Relaxed point defects in Cu2GaAlTe4 (I-4)

Each is one defect in a periodic cell, named by the atoms that it adds and removes. Nearby atoms may have rearranged, and its site needn't be the most stable one. Unless it was free, the lattice is the bulk crystal's, which may come from another functional.

One interstitial H atom (Al6Cu12Ga6HTe24, charge +1), loosely relaxed in r2SCAN:
49
Lattice="3.0191 -9.0573 -6.0039 3.0191 9.0573 -6.0039 9.0573 -3.0191 6.0039" pbc="T T T"
Cu 6.038 -3.012 -9
Al 9.032 -0.01 -8.978
Te 7.55 -4.459 -7.494
Te 4.524 -1.568 -7.511
Te 10.564 -1.566 -7.508
Te 7.545 1.578 -7.503
Te 4.515 4.461 -7.521
Cu 3.025 -9.044 -6.001
Ga 6.017 -6.039 -6.021
Cu 3.033 -3.023 -6.008
Cu 9.067 -3.01 -6.007
Ga 6.036 0.002 -6.019
Ga 5.999 6.042 -6.022
Te 7.573 -7.524 -4.455
Te 4.471 -4.536 -4.503
Te 10.499 -4.51 -4.484
Te 7.595 -1.522 -4.517
Te 13.652 -1.507 -4.5
Te 4.462 1.507 -4.517
Te 10.523 1.52 -4.517
Te 7.612 4.56 -4.533
Te 4.462 7.555 -4.497
Cu 9.108 -0.061 -3.07
Al 5.967 3.112 -3.096
Cu 3.019 -6.036 -3.005
Cu 9.074 -6.038 -2.994
Al 6.053 -3.043 -3.016
Al 12.093 -3.007 -2.998
Cu 3.002 0.017 -3.028
Cu 9.047 6.044 -3
Te 7.745 1.633 -1.701
Te 4.493 -1.482 -1.561
Te 10.576 -7.485 -1.498
Te 7.545 -4.6 -1.511
Te 10.575 -1.459 -1.503
Te 1.51 1.444 -1.514
Te 10.588 4.611 -1.518
H 6.59 0.835 -0.622
Ga 9.069 -9.065 -0.007
Cu 6.037 -6.036 -0.003
Ga 9.077 -3.054 -0.023
Cu 12.077 -0.002 -0.014
Ga 9.147 3.114 0.093
Cu 5.74 -0.31 0.295
Te 10.638 -4.542 1.496
Te 7.551 -1.549 1.535
Te 10.652 1.496 1.515
Al 9.066 -6.037 2.996
Al 9.069 0.02 3.027

One interstitial H atom (Al6Cu12Ga6HTe24, charge -1), loosely relaxed in r2SCAN:
49
Lattice="3.0191 -9.0573 -6.0039 3.0191 9.0573 -6.0039 9.0573 -3.0191 6.0039" pbc="T T T"
Cu 5.916 -3.052 -8.935
Cu 6.116 3.007 -8.873
Te 7.723 1.417 -7.637
Te 7.547 -4.451 -7.508
Te 10.623 -1.647 -7.437
Te 4.489 -1.536 -7.437
Te 4.702 4.585 -7.404
Ga 6.123 0.074 -6.064
Cu 9.022 2.97 -6.068
Cu 3.106 3.098 -6.05
Ga 6.031 -6.012 -6
Cu 2.994 -3.019 -5.952
Cu 9.044 -3.032 -5.961
Ga 12.046 0.012 -5.964
Te 7.66 -7.486 -4.546
Te 4.471 -4.527 -4.469
Te 10.527 -4.518 -4.465
Te 7.609 -1.49 -4.49
Te 4.507 1.543 -4.528
Te 10.523 1.563 -4.483
Te 7.657 4.491 -4.484
Te 4.195 7.577 -4.466
Te 13.649 -1.433 -4.439
Al 6.314 -9.458 -3.384
Cu 9.062 -6.019 -2.968
Al 6.04 -2.994 -2.997
Al 12.091 -2.989 -2.977
Cu 3.039 0.04 -3.039
Cu 9.096 0.01 -3.018
Al 6.049 3.043 -3.005
Cu 9.1 5.973 -2.961
Al 12.166 2.951 -2.921
Te 10.564 -7.496 -1.48
Te 7.537 -4.562 -1.492
Te 4.585 -1.368 -1.534
Te 10.594 -1.417 -1.478
Te 1.51 1.463 -1.509
Te 7.603 1.5 -1.532
Te 10.629 4.562 -1.495
Cu 11.992 -11.971 -0.011
Ga 9.06 -3 0.016
Cu 6.114 0.067 -0.038
Ga 9.085 3.049 0.012
Ga 3.213 -2.651 0.359
Te 10.608 -4.517 1.538
H 4.084 -1.475 1.534
Te 7.464 -1.511 1.516
Te 10.609 1.476 1.504
Al 9.035 -0.007 3.007

One interstitial H atom (Al6Cu12Ga6HTe24, charge -3), loosely relaxed in r2SCAN:
49
Lattice="3.0191 -9.0573 -6.0039 3.0191 9.0573 -6.0039 9.0573 -3.0191 6.0039" pbc="T T T"
Cu 6.137 -2.943 -8.988
Te 4.588 4.509 -7.653
Te 4.517 -1.552 -7.559
Te 10.601 -1.529 -7.58
Te 7.593 1.58 -7.604
Te 7.593 -4.428 -7.47
Cu 3.169 2.997 -6.225
Ga 5.967 -6.062 -6.134
Cu 9.134 -2.975 -6.093
Ga 12.058 0.03 -5.988
Cu 8.976 2.979 -5.953
Ga 6.044 0.065 -5.816
Te 7.623 -7.518 -4.613
Te 4.479 -4.491 -4.588
Te 7.727 -1.644 -4.457
Te 13.592 -1.534 -4.5
Te 10.48 1.509 -4.464
Te 7.542 4.524 -4.491
Te 4.491 7.616 -4.55
Te 10.352 -4.423 -4.426
Te 4.277 1.638 -4.396
Al 6.082 -8.981 -3.072
Cu 3.076 -6.043 -3.123
Cu 8.904 -5.984 -2.966
Al 6.036 -3.017 -3.039
Al 12.024 -3.049 -2.99
Cu 9.035 -0.018 -2.98
Al 5.969 3.014 -2.981
Cu 9.111 5.968 -3.003
Cu 2.798 0.104 -2.933
Te 4.446 -1.424 -1.61
Te 7.504 1.46 -1.562
Te 1.239 1.61 -1.582
Te 10.463 -7.421 -1.484
Te 10.579 -1.442 -1.496
Te 7.408 -4.587 -1.443
Te 10.504 4.49 -1.445
Cu 12.048 -5.991 -0.066
Cu 6.007 -0.042 -0.125
Ga 3.003 -3.007 -0.041
Ga 9.026 -3.017 -0.036
Ga 8.928 2.701 0.496
Te 7.422 -1.554 1.422
Te 10.602 -4.503 1.473
Te 11.038 1.365 1.533
H 8.087 1.466 1.599
Al 8.853 0.366 2.615
Al 9 -5.946 3.008
Cu 8.999 -3.008 5.936

One interstitial H atom (Al6Cu12Ga6HTe24, charge -2, atomic moments summing to 0.7 μB), loosely relaxed in r2SCAN:
49
Lattice="3.0191 -9.0573 -6.0039 3.0191 9.0573 -6.0039 9.0573 -3.0191 6.0039" pbc="T T T"
Cu 6.164 -2.939 -8.974
Te 7.576 1.58 -7.551
Te 4.56 4.499 -7.614
Te 7.595 -4.463 -7.477
Te 4.52 -1.568 -7.537
Te 10.591 -1.532 -7.544
Ga 5.958 -6.077 -6.122
Cu 3.151 2.983 -6.135
Cu 9.115 -2.99 -6.045
Ga 6.052 0.004 -5.971
Cu 9.008 3.013 -5.966
Te 7.604 -7.508 -4.575
Te 4.47 -4.508 -4.567
Te 7.645 -1.569 -4.51
Te 13.628 -1.524 -4.505
Te 4.432 1.526 -4.493
Te 10.481 1.528 -4.467
Te 7.569 4.543 -4.49
Te 4.486 7.631 -4.549
Te 10.424 -4.446 -4.427
Cu 3.055 -6.04 -3.074
Al 6.076 -9.006 -3.047
Cu 8.934 -5.967 -2.973
Al 5.995 -2.991 -3.036
Al 12.053 -3.012 -2.991
Cu 9.042 -0.023 -3.013
Cu 2.855 0.115 -2.99
Al 6.009 3.013 -3.003
Al 12.01 3.109 -2.97
Cu 9.104 5.98 -2.968
Te 4.425 -1.424 -1.591
Te 7.477 1.4 -1.574
Te 1.283 1.61 -1.633
Te 10.473 -7.414 -1.486
Te 7.428 -4.548 -1.479
Te 10.569 -1.436 -1.495
Te 10.478 4.48 -1.413
Cu 5.97 -0.052 -0.085
Ga 9.048 -9.018 0.025
Cu 12.041 -6.002 -0.028
Ga 2.994 -3.011 -0.029
Ga 9.016 -3.002 -0.016
Ga 8.863 2.646 0.412
Te 7.413 -1.541 1.449
Te 10.589 -4.501 1.484
Te 10.99 1.448 1.517
H 8.049 1.48 1.567
Al 8.845 0.384 2.616
Cu 9.017 -2.997 5.9

One interstitial H atom (Al6Cu12Ga6HTe24, atomic moments summing to 0.6 μB), relaxed in r2SCAN:
49
Lattice="3.0191 -9.0573 -6.0039 3.0191 9.0573 -6.0039 9.0573 -3.0191 6.0039" pbc="T T T"
Cu 6.037 -3.022 -8.999
Al 9.009 -0.012 -8.966
Cu 6.024 3.015 -9.009
Te 7.56 -4.477 -7.504
Te 4.525 -1.567 -7.509
Te 10.56 -1.566 -7.507
Te 7.519 1.569 -7.489
Te 4.49 4.456 -7.536
Cu 3.05 -9.032 -5.995
Ga 6.042 -6.042 -5.992
Cu 3.03 -3.023 -6.008
Cu 9.063 -3.021 -6.014
Ga 6.014 0.01 -5.992
Ga 6.001 6.037 -6.034
Te 4.465 -4.535 -4.494
Te 10.502 -4.522 -4.498
Te 7.578 -1.544 -4.519
Te 13.647 -1.516 -4.507
Te 4.443 1.513 -4.494
Te 10.518 1.51 -4.544
Te 7.6 4.562 -4.539
Te 4.459 7.55 -4.495
Te 7.55 -7.547 -4.414
Cu 9.148 -0.118 -3.112
Al 6.013 3.085 -3.083
Cu 9.069 -6.036 -2.999
Al 6.029 -3.029 -2.991
Al 12.085 -3.022 -3.007
Cu 2.999 -0.002 -3.006
Al 12.053 3.017 -3.009
Cu 9.039 6.017 -2.983
Te 7.852 1.696 -1.848
Te 10.596 -7.486 -1.527
Te 7.54 -4.601 -1.511
Te 4.505 -1.461 -1.519
Te 10.573 -1.474 -1.5
Te 1.521 1.463 -1.503
Te 10.615 4.632 -1.496
H 6.588 0.921 -0.483
Ga 9.081 -9.049 -0.022
Cu 6.023 -6.033 -0.012
Ga 9.056 -3.046 -0.006
Cu 12.072 -0.009 -0.016
Ga 9.121 3.085 0.022
Cu 5.806 -0.219 0.263
Te 10.625 -4.549 1.503
Te 10.646 1.499 1.499
Te 7.524 -1.56 1.551
Al 9.078 0.008 2.999
